Relaxed structures from a DFT study of interstitial F in amorphous InGaZnO4

They can include metastable forms and reference structures, such as a clean host or a free molecule. Learned potentials proposed many of the starting structures, and made any amorphous part.

A periodic cell (FGa24In24O96Zn24, charge -1), relaxed in r2SCAN:
169
Lattice="12.855 0 0 0 12.855 0 0 0 12.855" pbc="T T T"
O 6.565 10.068 0.022
O 5.396 7.5 0.18
O 11.252 8.653 0.33
O 0.844 7.771 0.379
In 2.863 7.915 0.449
O 8.226 7.491 0.489
O 3.003 9.984 0.482
Zn 4.739 10.818 0.863
O 0.841 3.975 0.993
O 0.218 10.98 1.014
In 7.916 11.546 0.961
Ga 5.82 0.773 1.098
Zn 7.985 3.377 1.142
Zn 11.222 10.461 1.136
In 5.092 5.747 1.339
Ga 6.623 8.53 1.307
Zn 0.707 0.414 1.471
Ga 10.302 1.013 1.471
In 11.684 4.145 1.461
O 11.134 6.074 1.521
Zn 2.454 3.038 1.594
O 9.897 2.856 1.729
Zn 12.36 7.48 1.703
O 4.334 1.711 1.811
Zn 9.373 6.686 1.893
O 6.629 4.543 1.961
O 6.071 12.048 2.035
O 6.987 1.921 2.085
O 3.439 6.878 2.13
O 2.298 12.193 2.085
O 5.194 9.454 2.249
O 11.825 0.497 2.334
O 7.826 9.797 2.303
O 9.068 12.782 2.354
O 3.734 4.267 2.595
O 6.266 7.057 2.822
In 1.358 10.495 2.773
O 1.587 1.796 2.904
O 10.567 10.497 3.016
In 5.5 3.055 3.1
O 0.279 8.555 3.153
In 3.303 0.618 3.345
O 8.898 5.229 3.283
O 9.884 7.826 3.448
Zn 7.917 0.94 3.549
Ga 2.97 5.639 3.482
Zn 4.591 8.128 3.546
O 11.808 3.814 3.586
Ga 9.108 9.465 3.561
Ga 7.109 5.629 3.712
O 1.192 6.032 3.741
In 6.168 10.786 3.691
Zn 9.947 3.071 3.846
Zn 10.998 12.316 3.847
O 2.712 9.313 3.853
Zn 11.771 9.413 4.187
Ga 1.646 7.844 4.31
O 12.845 11.17 4.337
In 0.097 1.89 4.357
O 4.309 11.961 4.475
O 4.427 1.962 4.619
O 8.287 2.506 4.613
Ga 0.021 4.913 4.638
O 10.945 1.418 4.657
O 6.062 4.416 4.675
O 3.496 6.884 4.783
O 6.989 12.556 4.794
In 9.816 6.272 4.88
O 5.394 9.354 5.041
O 8.124 9.925 5.063
O 1.027 3.557 5.346
Zn 3.65 10.305 5.303
O 7.768 6.684 5.36
O 11.751 5.983 5.589
In 5.298 0.429 5.84
O 10.966 8.901 5.827
O 10.224 11.934 5.815
O 0.829 0.613 5.897
Zn 4.776 3.579 5.892
Zn 8.33 11.747 5.877
Ga 0.578 11.686 6.013
O 1.15 8.036 6.059
In 6.938 8.479 6.161
O 2.166 10.893 6.433
Zn 10.603 1.004 6.507
O 9.377 4.835 6.503
In 7.88 2.97 6.566
O 3.446 4.681 6.616
Zn 12.246 7.664 6.675
Ga 10.694 10.431 6.8
O 5.782 2.225 6.94
In 3.908 6.721 6.933
Ga 1.864 3.8 7.006
Ga 7.788 5.798 7.168
Ga 1.951 9.251 7.195
O 5.966 6.79 7.266
O 3.794 8.94 7.279
O 8.905 1.385 7.398
O 12.347 10.981 7.399
Zn 11.234 5.164 7.538
O 11.862 1.896 7.641
F 7.64 11.977 7.698
O 4.609 12.574 7.664
Zn 0.826 1.148 7.848
O 2.469 2.257 7.837
O 0.535 4.798 7.776
O 6.801 9.539 7.953
O 7.307 4.268 8.122
O 8.381 7.227 8.139
O 11.511 6.98 8.245
O 9.675 10.006 8.242
In 5.038 10.59 8.263
In 4.422 1.835 8.559
O 2.799 6.788 8.703
O 1.108 9.034 8.763
Zn 6.681 7.566 9.045
In 9.995 8.035 9.147
Ga 8.097 10.622 9.098
Ga 8.572 1.014 9.152
Ga 11.404 2.635 9.226
O 0.948 12.551 9.226
O 11.093 4.446 9.368
In 1.096 5.88 9.426
In 12.651 10.527 9.521
Zn 2.731 12.109 9.618
O 6.924 1.655 9.779
O 3.618 10.491 9.757
O 4.732 3.446 9.92
In 2.93 8.571 9.876
O 6.38 11.154 9.94
O 9.853 2.023 10.006
O 8.884 12.221 10.014
In 6.791 3.846 10.14
O 0.034 2.121 10.197
O 5.263 8.226 10.174
O 4.047 0.651 10.276
O 8.261 9.144 10.408
O 11.286 9.081 10.508
O 6.633 5.957 10.595
O 1.873 4.41 10.715
O 11.774 11.989 10.848
In 6.086 0.056 10.947
Ga 11.139 5.472 10.917
O 12.652 6.548 10.925
Ga 0.25 0.417 10.973
O 9.744 6.679 11.034
Zn 6.322 9.54 11.102
Ga 3.543 3.916 11.248
O 0.967 9.663 11.228
Ga 5.018 6.722 11.349
O 3.152 7.2 11.403
Ga 10.07 12.299 11.444
O 1.925 12.356 11.677
Zn 9.745 2.762 11.793
Ga 12.598 8.279 11.779
In 0.607 3.228 11.92
Zn 8.109 5.999 11.909
Ga 3.256 0.75 12.025
O 8.123 3.934 12.022
In 9.522 8.781 12.049
O 11.315 4.018 12.114
O 4.587 5.033 12.257
O 2.899 2.508 12.368
O 10.079 0.945 12.514
Ga 1.531 10.765 12.576
O 7.196 0.395 12.655
O 0.269 1.262 12.659
O 9.66 10.94 12.716
O 4.65 12.643 12.696

A periodic cell (FGa24In24O96Zn24, charge -1), relaxed in HSE06:
169
Lattice="12.855 0 0 0 12.855 0 0 0 12.855" pbc="T T T"
O 6.557 10.07 0.019
O 5.422 7.489 0.178
O 0.834 7.737 0.346
O 11.249 8.657 0.315
In 2.836 7.914 0.421
O 8.239 7.507 0.477
O 3.005 9.969 0.468
Zn 4.739 10.808 0.852
O 0.81 3.949 0.997
O 0.227 10.946 1.032
In 7.902 11.536 0.955
Ga 5.819 0.764 1.106
Zn 11.214 10.47 1.135
Zn 7.975 3.388 1.158
In 5.08 5.759 1.331
Ga 6.624 8.536 1.297
Ga 10.262 0.99 1.449
Zn 0.678 0.411 1.489
In 11.666 4.147 1.467
Zn 2.427 3.035 1.608
O 11.142 6.07 1.571
O 9.904 2.841 1.736
Zn 12.37 7.482 1.689
O 4.325 1.698 1.813
Zn 9.381 6.716 1.897
O 6.587 4.541 1.954
O 6.063 12.04 2.036
O 6.959 1.934 2.094
O 3.423 6.881 2.095
O 2.272 12.188 2.106
O 5.204 9.457 2.25
O 11.77 0.412 2.269
O 7.822 9.793 2.295
O 9.018 12.786 2.328
O 3.706 4.275 2.596
O 6.236 7.049 2.823
In 1.337 10.5 2.794
O 1.581 1.781 2.933
O 10.552 10.496 3.019
In 5.462 3.063 3.081
O 0.275 8.559 3.156
In 3.308 0.608 3.331
O 8.855 5.268 3.252
Zn 7.886 0.94 3.544
Ga 2.951 5.662 3.456
O 9.88 7.836 3.478
Zn 4.581 8.135 3.535
O 11.828 3.799 3.588
Ga 9.094 9.467 3.561
Ga 7.082 5.63 3.704
O 1.18 6.042 3.744
In 6.162 10.785 3.687
O 2.696 9.315 3.844
Zn 10.023 2.969 3.859
Zn 11.052 12.301 3.854
Zn 11.752 9.406 4.173
Ga 1.635 7.851 4.317
In 0.175 1.905 4.444
O 12.845 11.175 4.36
O 4.305 11.975 4.468
O 4.426 1.957 4.607
O 8.363 2.46 4.645
Ga 0.008 4.924 4.631
O 11.048 1.378 4.67
O 6.083 4.381 4.664
O 3.481 6.887 4.769
O 6.973 12.55 4.794
In 9.784 6.243 4.859
O 5.38 9.366 5.04
O 8.095 9.921 5.049
Zn 3.638 10.321 5.276
O 1.028 3.597 5.376
O 7.753 6.694 5.363
O 11.717 5.974 5.574
In 5.294 0.437 5.827
O 10.98 8.939 5.833
O 10.214 11.937 5.83
O 0.883 0.596 5.936
Zn 4.785 3.573 5.885
Zn 8.321 11.731 5.868
Ga 0.587 11.678 6.036
O 1.145 8.03 6.066
In 6.917 8.486 6.154
O 2.165 10.863 6.424
Zn 10.606 0.996 6.519
O 9.351 4.838 6.492
In 7.886 2.972 6.563
O 3.463 4.689 6.608
Zn 12.221 7.662 6.65
Ga 10.705 10.449 6.816
O 5.775 2.216 6.943
In 3.91 6.719 6.918
Ga 1.88 3.835 7.03
Ga 7.78 5.806 7.16
O 5.956 6.801 7.249
Ga 1.956 9.234 7.2
O 3.793 8.921 7.316
O 8.915 1.412 7.413
O 12.353 10.994 7.427
Zn 11.212 5.189 7.544
O 11.879 1.893 7.645
O 4.62 12.576 7.643
F 7.643 11.983 7.69
O 0.562 4.826 7.808
Zn 0.847 1.152 7.879
O 2.478 2.286 7.851
O 6.792 9.551 7.942
O 7.291 4.27 8.104
O 11.461 7.004 8.217
O 8.367 7.215 8.155
O 9.659 10.006 8.228
In 5.056 10.619 8.259
In 4.414 1.83 8.557
O 2.822 6.763 8.697
O 1.156 9.055 8.79
Zn 6.668 7.564 9.026
In 9.976 8.05 9.138
Ga 8.104 10.637 9.094
Ga 8.586 1.031 9.162
Ga 11.416 2.638 9.222
O 0.968 12.551 9.251
O 11.094 4.444 9.357
In 1.145 5.868 9.461
In 12.667 10.522 9.539
Zn 2.739 12.081 9.672
O 6.947 1.667 9.804
In 3.011 8.552 9.818
O 3.658 10.481 9.756
O 4.735 3.424 9.935
O 6.395 11.178 9.937
O 9.868 2.038 10.001
O 8.9 12.231 10.001
In 6.785 3.847 10.124
O 0.031 2.121 10.209
O 5.288 8.218 10.183
O 4.061 0.649 10.277
O 8.275 9.164 10.408
O 11.279 9.081 10.49
O 6.626 5.934 10.597
O 1.878 4.402 10.75
O 11.775 11.996 10.842
Ga 11.148 5.48 10.893
O 12.654 6.56 10.887
In 6.092 0.07 10.95
Ga 0.255 0.414 10.975
O 9.753 6.683 11.026
Zn 6.343 9.556 11.088
O 0.926 9.69 11.249
Ga 3.552 3.901 11.263
Ga 5.031 6.72 11.357
O 3.172 7.226 11.385
Ga 10.072 12.298 11.438
O 1.942 12.35 11.691
Zn 9.749 2.777 11.784
Ga 12.591 8.285 11.762
In 0.597 3.22 11.927
Zn 8.119 5.997 11.892
Ga 3.263 0.751 12.028
O 8.123 3.935 12.029
In 9.53 8.783 12.039
O 11.322 4.04 12.11
O 4.569 5.046 12.26
O 2.911 2.502 12.378
O 10.065 0.949 12.494
Ga 1.531 10.765 12.591
O 7.184 0.383 12.662
O 0.302 1.255 12.653
O 9.651 10.944 12.709
O 4.655 12.651 12.694
